Relaxed surfaces of Ca2Pd6Si (R-3m)

Miller indices refer to the conventional cell with roughly a = 5.7 Å, c = 15.9 Å. A slab's termination, or an adsorbate's site, needn't be the most stable one. Unless it was free, the lattice is the bulk crystal's, which may come from another functional.

A (0001) slab (6 Ca, 18 Pd and 3 Si atoms), relaxed in LDA:
27
Lattice="5.87 0 0 -2.935 5.0836 0 0 0 27.7103" pbc="T T F"
Ca 2.935 1.695 7.605
Pd 0 1.836 7.558
Pd -1.345 4.166 7.558
Pd 1.345 4.166 7.558
Si 0 0 8.849
Ca 0 3.389 10.043
Pd 1.564 0.903 10.251
Pd 4.306 0.903 10.251
Pd 2.935 3.278 10.251
Pd 2.935 0.107 12.475
Pd 1.56 2.488 12.475
Pd 4.31 2.488 12.475
Ca 0 0 12.672
Si 0 3.389 13.855
Ca 2.935 1.695 15.038
Pd 0 1.587 15.236
Pd -1.56 4.29 15.236
Pd 1.56 4.29 15.236
Pd 1.371 0.792 17.459
Pd 4.499 0.792 17.459
Pd 2.935 3.5 17.459
Ca 0 3.389 17.668
Si 2.935 1.695 18.862
Ca 0 0 20.105
Pd -1.345 2.612 20.152
Pd 1.345 2.612 20.152
Pd 0 4.942 20.152

A (10-14) slab (8 Ca, 24 Pd and 4 Si atoms), relaxed in LDA:
36
Lattice="5.87 0 0 0 8.4051 0 0 0 27.3232" pbc="T T F"
Pd 1.548 0.353 7.793
Pd 4.322 0.353 7.793
Pd 0 2.787 8.854
Ca 2.935 6.498 8.952
Pd 0 6.644 9.261
Si 0 0.607 9.392
Ca 2.935 2.264 9.354
Pd 1.365 4.544 10.342
Pd 4.505 4.544 10.342
Pd 1.596 8.352 10.874
Pd 4.274 8.352 10.874
Ca 0 2.231 11.959
Si 2.935 4.076 11.967
Ca 0 6.204 12.246
Pd 2.935 6.366 12.152
Pd 2.935 1.835 12.371
Pd 1.492 8.29 13.579
Pd 4.378 8.29 13.579
Pd 1.443 4.009 13.744
Pd 4.427 4.009 13.744
Pd 0 2.059 14.952
Ca 2.935 6.094 15.078
Pd 0 5.932 15.171
Ca 2.935 1.662 15.364
Si 0 8.223 15.356
Pd 1.339 3.946 16.449
Pd 4.531 3.946 16.449
Pd 1.57 7.755 16.981
Pd 4.3 7.755 16.981
Si 2.935 3.287 17.931
Ca 0 1.63 17.969
Pd 2.935 5.655 18.063
Ca 0 5.801 18.371
Pd 2.935 1.107 18.469
Pd 1.387 3.541 19.53
Pd 4.483 3.541 19.53
